Relaxed crystal structures

MgCuSb (I-4c2), relaxed in r2SCAN+rVV10:
{"group": "I-4c2", "cell": {"a": 8.733, "c": 12.224}, "sites": [["Mg", "16i", -0.0177, 0.2727, 0.1156], ["Cu", "4a", 0, 0, 0.25], ["Cu", "4b", 0, 0, 0], ["Cu", "8e", 0.226, 0.226, 0.25], ["Sb", "16i", 0.245, 0.4812, 0.1225]]}

NaMg4Ag3Sb4 (P-43m), relaxed in r2SCAN+rVV10:
{"group": "P-43m", "cell": {"a": 6.495}, "sites": [["Na", "1a", 0, 0, 0], ["Mg", "4e", 0.2933, 0.2933, 0.2933], ["Ag", "3d", 0.5, 0, 0], ["Sb", "4e", 0.7387, 0.7387, 0.7387]]}

MgAuSb (I-4c2), relaxed in r2SCAN+rVV10:
{"group": "I-4c2", "cell": {"a": 9.092, "c": 12.662}, "sites": [["Mg", "16i", -0.0246, 0.2595, 0.1217], ["Au", "4a", 0, 0, 0.25], ["Au", "4b", 0, 0, 0], ["Au", "8e", 0.2238, 0.2238, 0.25], ["Sb", "16i", 0.2244, 0.4788, 0.1124]]}

Mg4Cu3AgSb4 (I-4c2), relaxed in r2SCAN+rVV10:
{"group": "I-4c2", "cell": {"a": 8.815, "c": 12.363}, "sites": [["Mg", "16i", -0.0144, 0.2714, 0.1157], ["Ag", "4a", 0, 0, 0.25], ["Cu", "4b", 0, 0, 0], ["Cu", "8e", 0.2336, 0.2336, 0.25], ["Sb", "16i", 0.2383, 0.486, 0.119]]}

Mg4CuAg3Sb4 (I-4c2), relaxed in r2SCAN+rVV10:
{"group": "I-4c2", "cell": {"a": 8.904, "c": 12.971}, "sites": [["Mg", "16i", -0.0129, 0.272, 0.1101], ["Ag", "4a", 0, 0, 0.25], ["Cu", "4b", 0, 0, 0], ["Ag", "8e", 0.2354, 0.2354, 0.25], ["Sb", "16i", 0.2407, 0.4874, 0.1128]]}

Mg2Sb2Te5 (P-3m1), relaxed in r2SCAN:
{"group": "P-3m1", "cell": {"a": 4.278, "c": 17.557}, "sites": [["Te", "1a", 0, 0, 0], ["Mg", "2d", "1/3", "2/3", 0.0973], ["Te", "2d", "2/3", "1/3", 0.1909], ["Sb", "2c", 0, 0, 0.3078], ["Te", "2d", "1/3", "2/3", 0.4032]]}

MgCdSb2 (P212121), relaxed in r2SCAN:
{"group": "P2_12_12_1", "cell": {"a": 6.391, "b": 8.41, "c": 8.635}, "sites": [["Mg", "4a", 0.4625, 0.1161, 0.8633], ["Cd", "4a", 0.5332, 0.8768, 0.137], ["Sb", "4a", 0.1464, 0.0769, 0.103], ["Sb", "4a", 0.8567, 0.93, 0.9007]]}

MgHgSb2 (P21/c), relaxed in r2SCAN:
{"group": "P2_1/c", "cell": {"a": 6.441, "b": 8.332, "c": 8.645, "beta": 91.21}, "sites": [["Mg", "4e", 0.439, 0.1183, 0.8551], ["Hg", "4e", 0.0439, 0.8662, 0.3638], ["Sb", "4e", 0.1495, 0.0645, 0.1062], ["Sb", "4e", 0.3641, 0.9172, 0.5974]]}

Mg3Cd5Sb8 (P1), relaxed in r2SCAN+rVV10:
{"group": "P1", "cell": {"a": 6.383, "b": 8.353, "c": 8.587, "alpha": 89.44, "beta": 90.11, "gamma": 89.53}, "sites": [["Mg", "1a", 0.458, 0.119, 0.861], ["Mg", "1a", 0.5352, 0.6106, 0.6385], ["Mg", "1a", 0.5394, 0.8792, 0.1476], ["Cd", "1a", 0.4485, 0.3762, 0.3644], ["Cd", "1a", 0.0437, 0.8745, 0.3683], ["Cd", "1a", 0.961, 0.3759, 0.141], ["Cd", "1a", 0.9631, 0.1187, 0.637], ["Cd", "1a", 0.028, 0.6217, 0.8716], ["Sb", "1a", 0.1468, 0.0701, 0.1047], ["Sb", "1a", 0.8518, 0.5709, 0.3998], ["Sb", "1a", 0.8495, 0.9297, 0.9038], ["Sb", "1a", 0.1406, 0.4276, 0.6101], ["Sb", "1a", 0.3575, 0.9195, 0.6068], ["Sb", "1a", 0.6409, 0.4215, 0.903], ["Sb", "1a", 0.641, 0.0745, 0.4043], ["Sb", "1a", 0.3566, 0.5761, 0.1034]]}
